Relaxed structures: amorphous SiO2/HfO2 with an oxide layer of 50% Tc and 50% Y

Each slab has the added oxide between SiO2 below and HfO2 above. Learned potentials melted, quenched and relaxed it. DFT then relaxed only its middle, for up to 12 steps.

A slab (Hf24O116Si24Tc4Y4), relaxed in r2SCAN:
172
Lattice="10.5 0 0 0 10.5 0 0 0 31" pbc="T T F"
O 8.393 4.509 5.277
O 8.244 7.063 5.267
O 7.973 9.884 5.351
O 0.347 5.81 5.488
O 7.394 2.097 5.619
O 5.726 4.216 5.752
O 3.001 4.612 5.781
Si 9.213 5.822 5.803
O 9.852 1.128 5.955
Si 8.248 0.815 6.128
Si 7.237 3.66 6.056
Si 8.273 8.459 6.108
O 0.649 3.451 6.199
Si 1.443 4.853 6.291
O 4.195 2.248 6.388
Si 4.308 3.884 6.475
O 9.821 8.393 6.545
Si 0.405 1.994 6.835
O 1.873 1.411 7.086
O 9.158 5.789 7.43
O 1.326 9.439 7.355
Si 3.43 1.327 7.476
O 7.431 8.527 7.524
O 3.8 10.243 7.58
O 7.784 0.582 7.681
O 7.485 3.846 7.668
O 1.698 5.361 7.822
Si 0.031 8.687 7.948
O 4.382 4.26 8.079
O 3.086 7.684 8.142
O 10.147 2.132 8.231
Si 2.68 9.255 8.203
Si 8.338 4.94 8.526
Si 7.905 9.722 8.562
Si 1.965 6.646 8.761
O 0.535 7.417 8.818
O 3.798 1.893 8.948
O 9.495 9.501 8.892
Si 4.285 3.373 9.438
O 7.382 5.896 9.371
O 9.459 4.233 9.487
Si 9.56 2.615 9.641
O 2.433 9.52 9.831
O 5.779 3.418 10
O 7.195 9.598 10.001
O 8.037 2.251 10.102
O 2.276 6.325 10.286
O 3.353 3.896 10.633
O 10.375 1.835 10.81
Si 7.001 3.154 10.965
Si 7.429 6.116 10.967
O 8.339 7.459 11.2
O 4.421 8.664 11.357
Si 7.897 9.019 11.377
Si 2.912 9.237 11.363
O 5.973 6.561 11.505
O 7.595 4.574 11.573
Si 1.55 6.449 11.753
O 9.059 10.059 11.791
Si 9.81 0.977 12.084
O 6.433 2.148 12.117
O 0.053 6.237 12.056
O 2.9 0.091 12.226
O 2.103 8.046 12.243
Si 3.247 4.006 12.267
Si 5.47 7.884 12.289
O 6.714 8.945 12.526
O 2.519 5.441 12.649
O 2.377 2.693 12.678
O 8.764 1.904 12.946
O 0.562 0.715 13.018
O 4.656 4.069 13.032
Si 2.119 1.177 13.184
O 4.912 7.286 13.681
Tc 7.096 1.837 13.819
O 5.491 1.218 14.15
O 7.862 6.356 14.383
Y 5.581 5.197 14.491
Y 2.91 7.691 14.524
O 7.155 3.332 14.631
O 9.9 4.494 14.61
O 2.439 0.999 14.722
O 7.728 0.463 14.787
O 0.201 7.126 14.837
Tc 9.421 6.01 15.084
O 4.154 9.352 15.208
O 1.818 3.643 15.406
O 3.517 5.712 15.352
Hf 5.936 10.126 15.612
O 4.895 3.968 16.266
Tc 2.973 4.282 16.431
Y 2.98 0.619 16.674
O 9.101 5.947 16.831
O 5.344 1.021 16.861
O 2.595 7.723 16.877
O 6.807 9.325 17.179
O 3.247 2.748 17.472
O 7.145 3.869 17.539
O 5.018 6.75 17.527
O 2.211 5.212 17.628
O 4.194 9.45 17.703
O 1.423 10.301 17.893
Hf 5.474 2.866 18.015
Tc 3.822 7.766 18.108
Hf 8.354 4.937 18.54
Hf 6.001 10.223 18.773
O 6.99 1.597 18.945
O 10.296 4.779 19.137
O 9.929 1.521 19.232
O 4.541 1.063 19.371
O 4.863 4.208 19.353
O 2.781 7.117 19.522
O 0.007 8.195 19.689
O 4.944 8.454 19.672
Hf 0.79 10.256 19.662
O 7.699 6.327 19.797
Hf 0.624 3.071 20.042
Hf 0.82 6.388 20.216
O 7.432 10.045 20.247
O 1.92 1.584 20.272
O 7.999 3.668 20.319
Hf 8.352 1.466 20.395
O 1.979 4.558 20.509
Y 8.537 8.255 20.751
O 2.368 9.697 20.795
Hf 3.894 4.597 21.006
Hf 3.676 0.955 21.107
Hf 3.63 8.173 21.255
O 9.776 10.331 21.264
O 9.661 6.115 21.542
O 4.558 2.782 21.605
Hf 7.787 5.244 21.585
O 4.671 6.363 21.592
O 10.249 2.737 21.669
O 1.614 7.008 21.904
O 4.737 9.86 21.881
O 7.082 6.997 22.602
O 9.201 8.268 22.886
O 8.628 4.172 23.055
O 3.552 4.595 23.178
O 3.57 1.216 23.338
O 6.183 1.214 23.287
O 8.89 1.318 23.315
O 6.08 4.661 23.297
O 3.62 8.065 23.302
Hf 9.977 10.125 23.252
O 0.798 4.688 23.521
Hf 0.129 6.684 23.503
Hf 5.06 2.942 23.673
Hf 5.166 6.475 23.703
O 0.87 1.029 23.845
Hf 10.228 2.886 23.78
Hf 4.967 10.155 24.016
O 0.892 8.633 24.051
Hf 7.741 7.897 24.375
O 5.765 8.424 24.505
Hf 7.652 4.589 24.699
O 9.045 6.321 24.711
Hf 2.346 4.691 24.823
O 8.48 9.796 24.814
Hf 7.52 1.275 24.852
Hf 2.445 1.411 24.984
Hf 2.586 8.038 24.96
O 3.693 3.012 25.214
O 6.414 3.028 25.182
O 3.771 6.303 25.223
O 6.615 6.263 25.201
O 8.889 2.945 25.333
O 1.316 6.446 25.265
O 1.215 3.021 25.386
O 3.147 9.993 25.409
O 5.904 0.332 25.591

A slab (Hf24O116Si24Tc4Y4), relaxed in r2SCAN:
172
Lattice="10.5 0 0 0 10.5 0 0 0 31" pbc="T T F"
O 4.413 2.258 5.345
O 3.94 5.146 5.395
O 2.058 3.404 5.534
O 4.41 7.723 5.649
O 5.436 10.142 5.736
O 2.868 0.084 5.805
O 1.858 6.798 5.804
Si 3.628 3.621 5.878
O 9.622 7.086 5.853
O 0.536 1.276 6.042
O 7.02 7.79 6.01
Si 4.308 0.776 6.093
Si 3.434 6.524 6.131
O 0.703 9.109 6.223
Si 5.616 8.594 6.3
O 10.113 3.799 6.374
Si 0.883 2.815 6.463
O 7.891 5.193 6.483
Si 0.564 7.515 6.481
Si 1.424 10.497 6.542
Si 8.194 6.815 6.604
Si 8.693 3.921 7.147
O 8.135 2.381 7.195
O 3.928 3.719 7.467
O 4.317 1.161 7.685
O 3.536 6.479 7.741
O 5.439 8.671 7.916
O 1.507 2.741 7.979
O 0.491 7.145 8.077
O 1.609 0.13 8.164
O 6.822 0.281 8.213
O 8.406 7.182 8.185
Si 4.563 2.6 8.422
Si 7.302 1.797 8.479
O 6.127 2.892 8.52
O 8.848 4.271 8.708
Si 1.221 1.483 8.966
Si 9.74 7.282 9.123
Si 6.03 9.64 9.067
O 10.137 1.451 9.151
Si 2.843 6.176 9.179
O 1.654 5.133 9.287
O 4.098 2.66 9.927
O 2.451 7.618 9.933
O 9.832 8.733 9.855
O 7.853 1.708 10.005
O 4.83 10.213 10.012
O 6.999 8.865 10.106
O 4.026 5.556 10.174
Si 8.932 4.649 10.289
O 9.679 6.115 10.277
O 1.84 1.644 10.467
Si 9.378 1.75 10.533
O 9.611 3.311 11.023
O 7.524 4.928 11.104
Si 3.163 2.299 11.15
Si 9.963 9.307 11.368
O 9.832 0.465 11.477
Si 2.321 7.906 11.512
Si 4.506 10.16 11.596
Si 3.66 5.203 11.708
Si 7.059 8.678 11.71
O 0.868 8.62 11.916
O 3.899 1.119 12.032
O 2.973 3.708 11.962
O 3.456 8.992 11.967
O 6.555 7.217 12.127
O 8.607 8.844 12.184
Si 6.691 5.607 12.334
O 2.714 6.461 12.267
O 5.969 9.801 12.333
O 7.227 1.986 12.481
O 5.116 5.078 12.473
O 7.259 5.264 13.801
Tc 7.038 1.423 14.018
O 7.809 10.45 14.445
O 5.377 1.538 14.553
O 10.258 9.623 14.719
O 3.555 9.918 14.742
O 0.938 4.171 14.893
O 3.687 4.504 14.95
O 7.756 2.622 15.131
Y 5.96 4.392 15.23
O 1.713 7.896 15.278
O 7.936 8.255 15.842
Tc 2.287 4.053 15.855
Tc 3.029 8.755 15.86
Tc 9.167 9.491 15.975
O 4.292 7.618 16.11
O 2.522 2.407 16.356
Y 4.45 1.093 16.675
O 8.761 0.559 16.854
O 5.909 2.653 16.89
O 6.054 5.429 17.056
O 2.18 5.124 17.218
O 2.614 9.794 17.25
Hf 7.832 2.4 17.328
O 9.143 3.848 17.298
Y 6.319 7.632 17.336
O 10.098 8.912 17.323
O 5.464 9.869 17.443
O 4.788 6.824 18.885
O 0.604 1.06 19.031
O 7.467 1.097 19.044
O 4.051 1.248 18.956
O 7.4 3.64 18.999
O 7.662 6.235 18.995
O 7.365 8.869 18.962
O 0.63 3.688 19.076
O 3.966 4.09 19.112
Hf 9.294 4.781 19.072
O 0.398 6.183 19.087
Hf 5.814 4.986 19.153
Y 9.361 10.143 19.219
Hf 2.293 10.443 19.299
Hf 2.12 4.916 19.403
Hf 5.774 10.149 19.473
O 1.083 8.984 19.739
O 3.863 9.266 19.805
Hf 0.493 2.316 20.62
Hf 4.053 2.499 20.626
Hf 7.603 7.502 20.615
Hf 7.495 2.354 20.678
O 9.248 3.466 20.67
Hf 0.373 7.401 20.671
Hf 4.301 7.535 20.672
O 5.775 3.508 20.809
O 9.255 8.624 20.761
O 2.27 3.536 20.932
O 2.386 6.418 20.907
O 5.947 8.711 20.987
O 2.33 0.957 21.068
O 5.772 0.978 21.077
O 9.306 0.977 21.087
O 5.853 6.117 21.065
O 9.25 6.115 21.121
O 0.561 2.084 22.756
O 4.063 2.082 22.754
O 7.563 2.082 22.754
O 0.562 7.335 22.764
O 4.061 7.333 22.758
O 7.567 7.332 22.761
O 0.564 4.809 22.956
O 4.063 4.808 22.955
O 7.566 4.807 22.954
O 0.565 10.057 22.953
O 4.065 10.056 22.951
O 7.568 10.055 22.953
Hf 2.315 0.671 23.239
Hf 5.817 0.67 23.238
Hf 9.316 0.671 23.24
Hf 2.314 5.923 23.247
Hf 5.815 5.92 23.245
Hf 9.315 5.923 23.248
Hf 0.563 3.335 24.342
Hf 4.064 3.333 24.34
Hf 7.564 3.333 24.34
Hf 0.564 8.587 24.346
Hf 4.065 8.586 24.343
Hf 7.566 8.585 24.344
O 2.316 2.04 24.71
O 5.814 2.041 24.708
O 9.312 2.039 24.713
O 2.32 7.292 24.718
O 5.812 7.292 24.713
O 9.312 7.29 24.722
O 2.313 4.481 24.77
O 5.814 4.481 24.768
O 9.314 4.48 24.77
O 2.314 9.733 24.766
O 5.816 9.733 24.765
O 9.317 9.732 24.769

A slab (Hf24O116Si24Tc4Y4), relaxed in r2SCAN:
172
Lattice="10.5 0 0 0 10.5 0 0 0 31" pbc="T T F"
O 0.461 9.756 5.302
O 0.655 1.933 5.407
O 9.621 7.134 5.497
O 3.019 0.403 5.735
O 9.746 4.379 5.801
Si 1.363 0.512 5.911
Si 9.87 8.713 5.996
O 8.379 9.39 5.986
Si 10.28 2.947 6.392
Si 9.252 5.818 6.445
O 5.738 10.232 6.415
Si 4.124 10.233 6.792
O 8.962 2.128 6.93
O 7.651 5.815 6.851
O 4.944 6.432 6.929
O 3.642 8.702 6.853
Si 7.14 9.61 7.043
O 2.16 6.698 7.392
O 0.056 8.493 7.448
O 1.25 0.537 7.528
Si 6.43 6.566 7.643
Si 3.674 7.267 7.564
O 0.745 3.134 7.708
O 6.796 8.162 7.706
O 10.139 5.967 7.801
Si 0.728 7.141 8.044
O 7.773 0.113 8.156
O 4.055 0.388 8.286
Si 8.644 1.46 8.382
Si 0.999 1.764 8.565
O 10.066 1.316 9.184
O 6.143 5.999 9.165
O 3.961 7.389 9.159
O 7.813 2.442 9.387
O 2.252 1.881 9.525
O 0.891 7.199 9.647
Si 3.276 0.611 9.673
O 2.385 9.8 10.034
Si 5.146 6.838 10.154
O 5.864 8.221 10.669
O 4.076 1.072 11.026
Si 7.94 2.789 10.987
O 10.458 9.959 11.145
Si 0.999 6.745 11.19
O 8.889 4.102 11.251
O 1.899 5.413 11.44
O 4.796 5.877 11.364
Si 1.511 9.581 11.39
O 6.517 3.029 11.646
O 7.929 9.621 11.571
O 8.796 1.568 11.686
O 10.04 6.386 11.825
Si 9.188 0.045 11.939
O 1.622 8.064 11.921
O 2.52 2.914 12.043
Si 6.674 8.708 11.955
Si 3.123 1.399 12.34
Y 4.816 4.03 12.357
Si 9.525 4.973 12.446
O 2.088 0.169 12.458
Si 1.903 4.344 12.702
O 7.308 7.385 12.712
O 5.716 9.487 13.002
O 0.331 4.21 13.107
O 9.632 10.447 13.545
O 4.051 1.612 13.649
O 3.047 4.7 13.749
O 8.459 5.191 13.681
Tc 6.825 6.326 14.142
O 5.798 4.904 14.186
O 1.377 1.636 14.462
O 5.306 7.403 14.473
Si 5.295 9.071 14.518
O 9.285 2.533 14.646
Tc 10.269 1.169 14.763
O 3.978 9.746 15.078
O 2.526 7.113 15.524
O 6.557 9.42 15.508
Tc 3.738 1.414 15.591
O 10.398 6.221 15.647
O 7.575 6.686 15.59
O 3.322 3.048 15.837
Hf 9.03 4.702 15.894
O 7.375 3.541 16.088
Y 3.859 5.385 16.117
O 5.301 1.417 16.189
O 10.238 0.469 16.271
Si 1.248 6.634 16.402
O 2.722 0.625 16.707
O 10.345 3.623 16.804
O 7.855 0.606 17.22
O 1.94 5.416 17.325
Y 3.229 8.614 17.283
Tc 6.926 9.7 17.322
O 4.604 6.944 17.378
O 1.161 7.745 17.6
O 7.924 8.38 17.58
O 8.276 5.3 17.658
O 5.152 9.856 17.731
Hf 7.003 3.632 17.994
O 5.211 4.506 17.999
Si 10.31 3.34 18.41
O 8.895 2.554 18.683
O 0.988 2.352 18.766
O 6.41 2.029 19.298
O 10.349 4.774 19.262
Hf 1.352 6.274 19.313
O 3.164 7.377 19.335
O 3.042 9.96 19.255
O 6.893 10.023 19.299
O 6.607 6.849 19.445
O 3.439 1.973 19.466
Hf 4.742 5.98 19.466
O 10.072 7.397 19.512
O 10.245 10.438 19.541
Hf 4.856 0.569 19.647
Hf 8.499 6.086 19.595
Hf 8.463 0.788 19.831
Hf 1.577 0.805 19.857
O 7.575 4.376 20.001
O 2.703 4.899 19.995
O 5.024 4.398 20.856
Hf 3.259 3.267 20.985
Y 6.671 8.434 20.997
Hf 3.14 8.529 21.035
Hf 6.565 3.112 21.122
Hf 10.202 8.7 21.059
O 4.83 9.726 21.079
O 8.497 9.722 21.226
O 1.426 7.132 21.342
O 1.467 9.72 21.301
O 4.744 7.102 21.405
O 4.94 1.844 21.492
O 8.218 1.877 21.451
O 1.671 1.969 21.47
O 8.476 7.008 21.475
O 3.172 3.058 23.149
O 6.673 3.059 23.149
O 3.175 8.308 23.147
O 6.677 8.309 23.146
O 10.177 8.309 23.145
O 10.175 3.056 23.152
O 3.174 0.531 23.342
O 6.676 0.533 23.343
O 10.174 0.529 23.345
O 3.175 5.781 23.344
O 6.672 5.781 23.344
O 10.171 5.781 23.346
Hf 1.424 1.645 23.633
Hf 4.925 1.645 23.631
Hf 8.426 1.646 23.634
Hf 1.423 6.895 23.629
Hf 4.924 6.896 23.63
Hf 8.422 6.895 23.632
Hf 3.173 4.308 24.734
Hf 6.671 4.308 24.734
Hf 10.173 4.309 24.735
Hf 3.174 9.559 24.731
Hf 6.675 9.559 24.731
Hf 10.174 9.556 24.733
O 1.424 3.013 25.106
O 4.923 3.012 25.104
O 8.425 3.014 25.106
O 1.423 8.263 25.1
O 4.926 8.264 25.102
O 8.424 8.264 25.102
O 1.425 0.204 25.159
O 4.923 0.205 25.156
O 8.423 0.205 25.161
O 1.423 5.454 25.157
O 4.923 5.455 25.158
O 8.42 5.454 25.16

A slab (Hf24O116Si24Tc4Y4), relaxed in r2SCAN:
172
Lattice="10.5 0 0 0 10.5 0 0 0 31" pbc="T T F"
O 3.448 8.718 5.22
O 6.03 9.548 5.349
O 0.634 7.739 5.374
O 8.596 8.468 5.708
O 4.009 0.845 5.816
Si 2.166 7.961 5.946
Si 4.506 9.771 5.931
O 7.993 0.663 5.981
O 9.42 3.087 6.099
Si 7.485 9.611 6.122
O 9.349 5.873 6.191
O 2.666 6.396 6.172
O 3.148 3.468 6.283
Si 9.773 7.464 6.264
O 10.472 0.589 6.365
Si 9.185 1.55 6.659
Si 3.411 1.947 6.878
Si 9.834 4.478 6.905
Si 2.521 4.906 6.88
O 0.948 4.583 7.054
O 1.863 9.152 7.06
Si 1.078 0.036 7.421
O 2.069 1.305 7.537
O 4.611 9.432 7.529
O 7.209 9.273 7.685
O 10.144 7.732 7.841
O 4.399 2.02 8.176
O 3.348 5.159 8.237
O 8.902 1.745 8.259
O 9.188 4.302 8.393
Si 5.838 8.989 8.483
O 0.243 10.16 8.761
O 5.655 7.423 8.872
Si 10.192 8.669 9.158
Si 9.052 2.997 9.336
Si 2.942 4.873 9.748
Si 4.056 2.085 9.767
O 5.863 9.955 9.779
O 1.408 5.287 9.925
O 8.749 8.305 9.925
O 3.008 3.284 10.08
O 3.541 0.617 10.285
O 7.756 3.02 10.255
O 10.3 3.196 10.39
Si 4.977 7.114 10.403
O 0.51 7.992 10.437
O 3.991 5.826 10.517
O 5.332 2.469 10.637
O 4.059 8.444 10.767
Si 4.596 9.984 10.797
O 9.585 5.738 10.945
Si 0.322 4.652 10.957
Si 9.572 7.349 11.005
Si 6.649 2.95 11.409
O 6.031 6.847 11.617
O 6.485 4.344 12.162
O 5.12 10.384 12.255
O 1.081 4.62 12.376
O 6.987 1.815 12.509
O 9.141 7.709 12.509
Si 5.961 5.723 12.855
O 7.616 9.855 12.881
Si 6.406 0.422 13.066
O 4.421 5.531 13.348
O 10.233 9.874 13.328
Si 8.772 8.949 13.457
O 2.543 10.097 13.64
O 1.447 7.55 13.652
Y 2.413 5.391 13.792
O 9.47 3.7 13.875
O 6.901 6.12 14.111
Tc 1.211 9.201 14.085
O 5.932 0.521 14.583
O 5.327 8.243 14.658
O 8.698 8.506 14.974
O 1.231 3.948 15.184
Tc 9.97 3.74 15.471
O 3.562 2.024 15.603
O 3.245 6.888 15.635
O 1.001 9.316 15.759
O 9.283 2.143 15.941
Y 7.726 6.895 15.9
Hf 4.782 0.655 16.146
O 9.135 5.154 16.057
Tc 4.543 7.912 16.093
O 3.548 9.407 16.539
O 6.42 1.808 16.909
O 5.6 6.883 17.015
O 5.997 9.468 17.007
Y 2.485 2.939 17.18
O 0.209 3.532 17.456
O 1.23 0.947 17.62
O 2.288 5.039 17.633
O 4.805 3.827 17.668
O 0.569 7.376 17.762
Hf 10.035 1.791 17.907
O 4.154 1.327 18.148
O 8.277 7.881 18.1
Y 1.71 9.297 18.117
Tc 5.976 2.753 18.305
Si 1.631 6.273 18.34
Hf 7.235 9.479 18.504
O 8.665 0.397 18.578
O 7.351 3.678 18.611
O 2.928 7.261 18.717
O 6.353 1.328 19.603
O 0.695 5.961 19.703
Hf 9.627 7.465 19.735
O 0.156 9.26 19.719
O 5.657 9.263 19.924
O 3.131 9.549 19.852
O 10.358 1.988 19.956
Hf 4.199 0.691 20.06
O 4.917 3.04 20.103
O 4.966 5.708 20.302
Hf 4.043 7.755 20.326
O 8.027 6.479 20.493
O 8.22 9.057 20.535
Hf 9.545 0.193 20.6
Si 4.216 4.341 20.84
O 2.714 1.636 20.855
O 2.639 4.329 21.042
O 7.599 3.95 21.516
Hf 6.593 2.333 21.606
Hf 1.097 2.432 21.583
Hf 6.707 5.736 21.6
O 2.822 7.158 21.629
O 7.863 0.769 21.738
Hf 1.236 5.935 21.69
Hf 6.646 9.497 21.715
O 10.331 7.321 21.841
O 5.25 0.567 21.992
O 5.629 7.674 22.018
O 0.21 4.164 22.139
O 0.134 0.739 22.16
O 5.115 4.098 22.197
O 1.253 2.374 23.77
O 6.503 2.364 23.771
O 1.256 5.862 23.765
O 6.505 5.866 23.768
O 1.255 9.365 23.769
O 6.506 9.36 23.77
O 3.978 2.363 23.964
O 9.226 2.368 23.961
O 3.98 5.863 23.961
O 9.229 5.866 23.958
O 3.98 9.362 23.961
O 9.231 9.368 23.964
Hf 10.347 7.614 24.249
Hf 5.095 0.613 24.255
Hf 10.344 0.619 24.254
Hf 5.095 4.114 24.254
Hf 10.347 4.117 24.251
Hf 5.098 7.612 24.254
Hf 2.511 5.862 25.35
Hf 2.51 2.365 25.352
Hf 7.76 2.365 25.354
Hf 7.763 5.863 25.351
Hf 2.511 9.362 25.352
Hf 7.761 9.363 25.353
O 1.217 0.62 25.723
O 6.467 0.614 25.724
O 1.218 4.12 25.727
O 6.47 4.117 25.724
O 1.219 7.614 25.721
O 6.47 7.615 25.728
O 3.657 0.611 25.777
O 8.908 0.616 25.779
O 3.66 4.113 25.778
O 8.911 4.115 25.777
O 3.66 7.612 25.778
O 8.911 7.613 25.774

A slab (Hf24O116Si24Tc4Y4), relaxed in r2SCAN:
172
Lattice="10.5 0 0 0 10.5 0 0 0 31" pbc="T T F"
O 0.962 0.732 5.521
O 6.463 9.793 5.468
O 8.982 10.395 5.529
O 3.79 0.089 5.75
O 8.366 7.775 5.706
O 9.45 2.54 5.77
O 7.145 3.904 5.849
Si 7.912 9.303 6.047
Si 9.97 1.032 6.129
O 9.337 5.275 6.079
O 4.889 5.607 6.152
O 4.597 8.189 6.196
Si 5.062 9.721 6.306
Si 2.286 0.317 6.386
O 4.737 3.018 6.392
Si 8.681 3.822 6.417
Si 5.747 4.28 6.584
Si 9.066 6.73 6.761
Si 4.341 6.861 7.057
O 0.046 7.358 7.091
O 1.889 9.407 7.097
O 2.49 1.681 7.259
O 2.732 6.909 7.402
Si 3.699 2.698 7.582
O 9.979 0.842 7.745
Si 1.471 7.931 7.655
O 7.829 9.237 7.681
O 5.452 10.163 7.845
O 8.748 3.639 8.037
O 8.011 6.479 8.02
O 3.157 4.156 8.122
O 6.177 4.528 8.135
O 5.326 6.929 8.367
Si 6.609 5.971 8.741
Si 6.807 9.943 8.735
O 4.516 2.015 8.801
O 0.675 4.201 8.761
O 1.338 8.143 9.223
O 7.78 0.633 9.305
Si 9.425 0.8 9.285
Si 9.711 3.75 9.321
Si 2.146 4.076 9.397
O 9.736 2.255 9.971
O 6.444 9.006 10.015
O 2.438 2.639 10.133
O 10.218 10.112 10.1
Si 4.016 2.236 10.346
O 9.21 4.917 10.345
O 6.554 6.376 10.299
Si 0.464 8.692 10.445
O 2.379 5.215 10.496
O 9.819 7.569 10.701
Si 5.776 7.774 10.815
O 4.17 8.007 10.956
O 4.326 0.901 11.192
O 4.661 3.492 11.193
Si 9.638 6.111 11.388
O 1.596 8.722 11.636
Si 1.994 5.248 12.088
Si 3.009 8.032 12.131
O 0.45 5.68 12.17
O 6.717 4.644 12.302
O 6.218 7.456 12.382
Si 5.517 3.624 12.591
O 8.585 6.327 12.581
O 2.851 6.5 12.649
Si 5.021 0.813 12.687
O 6.003 2.11 12.871
O 2.143 3.905 12.919
Si 7.045 6.103 12.882
O 5.876 10.024 12.928
O 3.486 8.8 13.474
O 8.924 9.165 13.572
O 3.742 1.021 13.733
O 4.814 4.146 13.967
O 6.647 6.241 14.437
Y 5.83 8.572 14.437
Y 2.987 2.963 14.552
O 0.825 9.199 14.693
Hf 2.767 10.036 14.958
Tc 9.595 9.245 15.116
O 6.897 0.849 15.419
O 7.675 8.697 15.694
O 9.48 0.293 15.764
O 2.168 1.255 15.8
O 8.65 2.949 15.82
Hf 5.538 5.372 15.908
O 4.508 9.768 15.882
O 3.517 4.492 16.146
O 4.647 7.139 16.074
O 5.941 3.247 16.32
Tc 7.289 2.155 16.386
O 9.83 7.985 16.53
O 2.245 9.113 17.005
O 7.102 5.922 17.075
Hf 7.852 7.673 17.402
Hf 4.152 8.535 17.476
O 1.985 3.238 17.771
O 2.08 6.087 17.813
Tc 2.973 4.646 17.898
Y 2.125 0.771 17.965
O 4.827 5.133 18.004
O 6.203 8.724 18.028
O 7.461 1.659 18.084
O 9.934 5.861 18.345
Y 0.584 8.175 18.432
O 3.894 10.136 18.924
O 0.449 10.345 18.935
O 8.931 8.111 19.099
O 4.129 7.541 19.429
O 8.805 3.746 19.5
O 3.373 4.361 19.678
Tc 9.89 4.995 19.808
O 2.308 1.674 19.973
Hf 5.348 5.469 20.028
Hf 5.792 8.993 20.016
Hf 7.219 1.998 20.091
O 0.908 4.275 20.102
O 1.28 7.092 20.218
O 5.768 0.667 20.258
O 6.347 3.796 20.3
O 6.688 6.965 20.252
O 8.975 1.361 20.622
Hf 0.283 0.431 20.874
Hf 3.707 0.48 20.902
Hf 2.875 7.703 21.126
Hf 8.475 7.921 21.084
O 2.072 9.662 21.079
O 7.242 9.334 21.235
Hf 2.37 3.292 21.34
O 9.371 5.869 21.26
O 4.173 5.92 21.589
O 4.474 9.133 21.579
O 9.904 9.245 21.605
O 4.096 2.324 21.668
O 0.802 2.23 21.832
O 8.366 0.533 23.248
O 8.366 4.029 23.248
O 8.368 7.526 23.246
O 3.113 0.527 23.262
O 3.114 4.016 23.269
O 3.116 7.515 23.262
O 5.636 0.529 23.446
O 5.64 7.525 23.442
O 0.391 0.529 23.458
O 0.391 4.027 23.461
O 5.638 4.027 23.451
O 0.394 7.529 23.453
Hf 4.519 2.277 23.748
Hf 9.775 2.279 23.74
Hf 4.521 5.775 23.747
Hf 9.777 5.779 23.736
Hf 4.523 9.275 23.739
Hf 9.778 9.278 23.737
Hf 1.858 0.525 24.849
Hf 7.107 0.529 24.831
Hf 7.11 4.029 24.833
Hf 1.858 7.524 24.847
Hf 7.109 7.528 24.828
Hf 1.856 4.024 24.853
O 3.15 2.269 25.226
O 8.397 2.282 25.205
O 3.149 5.773 25.221
O 8.398 5.782 25.2
O 3.15 9.27 25.21
O 8.397 9.279 25.198
O 0.706 2.276 25.277
O 5.958 2.278 25.267
O 0.706 5.779 25.273
O 5.958 5.782 25.267
O 0.707 9.276 25.274
O 5.958 9.278 25.261
